Relaxed structures: F-43m InAs(110) on Fm-3m GeTe(100)

2 cells of InAs(110) on 3 of GeTe(100), with [1-10] along [011]; the film is strained by +3.6% and −2.4% in the plane and −0.9% along its normal. The learned potential PET-MAD placed the film on the substrate, for up to three pairs of terminations. DFT then relaxed up to 6 Å on each side of the interface, with the rest of the substrate held and the rest of the film rigid, and the same atoms of each slab alone.

The interface (22 As, 24 Ge, 22 In and 24 Te atoms), relaxed in r2SCAN+rVV10:
92
Lattice="4.2036 0 0 0 12.6107 0 0 0 60.48" pbc="T T F"
Te 0.001 4.084 7.648
Te 0.001 8.288 7.648
Te 0.001 12.491 7.648
Ge 2.103 2.268 7.82
Ge 2.103 6.472 7.82
Ge 2.103 10.676 7.82
Ge 4.2 0.091 10.482
Ge 4.2 4.295 10.482
Ge 4.2 8.499 10.482
Te 2.103 2.001 10.601
Te 2.103 6.205 10.601
Te 2.103 10.408 10.601
Te 0 0 13.624
Ge 2.102 2.102 13.624
Te 0 4.204 13.624
Ge 2.102 6.305 13.624
Te 0 8.407 13.624
Ge 2.102 10.509 13.624
Ge 0 0 16.596
Te 2.102 2.102 16.596
Ge 0 4.204 16.596
Te 2.102 6.305 16.596
Ge 0 8.407 16.596
Te 2.102 10.509 16.596
Te 0 0 19.569
Ge 2.102 2.102 19.569
Te 0 4.204 19.569
Ge 2.102 6.305 19.569
Te 0 8.407 19.569
Ge 2.102 10.509 19.569
Ge 0 0 22.541
Te 2.102 2.102 22.541
Ge 0 4.204 22.541
Te 2.102 6.305 22.541
Ge 0 8.407 22.541
Te 2.102 10.509 22.541
Ge 2.099 6.149 25.382
Ge 2.1 10.301 25.4
Te 0 0.028 25.525
Te 0 4.223 25.471
Te 0 8.408 25.478
Ge 2.1 2.024 25.61
Ge 0 12.445 28.264
Te 2.102 2.049 28.429
Te 2.102 10.6 28.398
Ge 0 3.833 28.673
Ge 0 8.26 28.932
Te 2.102 6.386 29.022
As 0 3.436 31.24
As 0 9.155 31.359
In 2.102 10.694 31.358
In 2.102 4.953 31.539
As 2.101 0.01 33.199
In 4.203 1.627 33.188
In 4.203 7.907 33.639
As 2.101 6.393 33.679
As 4.202 3.075 35.468
In 2.1 11.18 35.477
In 2.1 4.656 35.625
As 4.202 9.604 35.613
As 2.1 0.034 37.674
In 4.203 1.624 37.674
As 2.1 6.339 37.674
In 4.203 7.929 37.674
As 4.202 3.186 39.807
In 2.101 4.777 39.807
As 4.202 9.492 39.807
In 2.101 11.082 39.807
As 2.1 0.034 41.939
In 4.203 1.624 41.94
As 2.1 6.339 41.939
In 4.203 7.929 41.94
As 4.202 3.186 44.072
In 2.101 4.777 44.072
As 4.202 9.492 44.072
In 2.101 11.082 44.072
As 2.1 0.034 46.204
In 4.203 1.624 46.205
As 2.1 6.339 46.204
In 4.203 7.929 46.205
In 2.105 4.758 48.299
In 2.105 11.063 48.299
As 0.003 3.157 48.357
As 0.003 9.463 48.357
As 2.105 0.045 50.432
As 2.105 6.35 50.432
In 0.004 1.633 50.55
In 0.004 7.938 50.55
In 2.102 4.337 52.079
In 2.102 10.642 52.079
As 0 3.008 52.825
As 0 9.313 52.825

The strained slab of F-43m InAs(110) alone (22 As and 22 In atoms), relaxed in r2SCAN+rVV10:
44
Lattice="4.2036 0 0 0 12.6107 0 0 0 35.84" pbc="T T F"
As 4.199 3.007 7.034
As 4.199 9.313 7.034
In 2.096 4.336 7.781
In 2.096 10.641 7.78
In 4.202 1.631 9.309
In 4.202 7.937 9.309
As 2.099 0.044 9.427
As 2.099 6.349 9.428
As 4.201 3.156 11.503
As 4.201 9.461 11.503
In 2.099 4.756 11.56
In 2.099 11.062 11.56
As 2.095 0.033 13.655
In 4.197 1.623 13.655
As 2.095 6.338 13.655
In 4.197 7.928 13.655
As 4.197 3.185 15.788
In 2.096 4.776 15.788
As 4.197 9.491 15.788
In 2.096 11.081 15.788
As 2.095 0.033 17.92
In 4.197 1.623 17.92
As 2.095 6.338 17.92
In 4.197 7.928 17.92
As 4.197 3.185 20.053
In 2.096 4.776 20.053
As 4.197 9.491 20.053
In 2.096 11.081 20.053
As 2.095 0.033 22.185
In 4.197 1.623 22.185
As 2.095 6.338 22.185
In 4.197 7.928 22.185
As 4.201 3.156 24.337
In 2.099 4.756 24.279
As 4.201 9.461 24.337
In 2.099 11.062 24.279
As 2.099 0.044 26.412
As 2.099 6.349 26.412
In 4.202 1.631 26.531
In 4.202 7.937 26.531
In 2.096 4.335 28.059
In 2.096 10.641 28.059
As 4.198 3.007 28.806
As 4.198 9.312 28.806
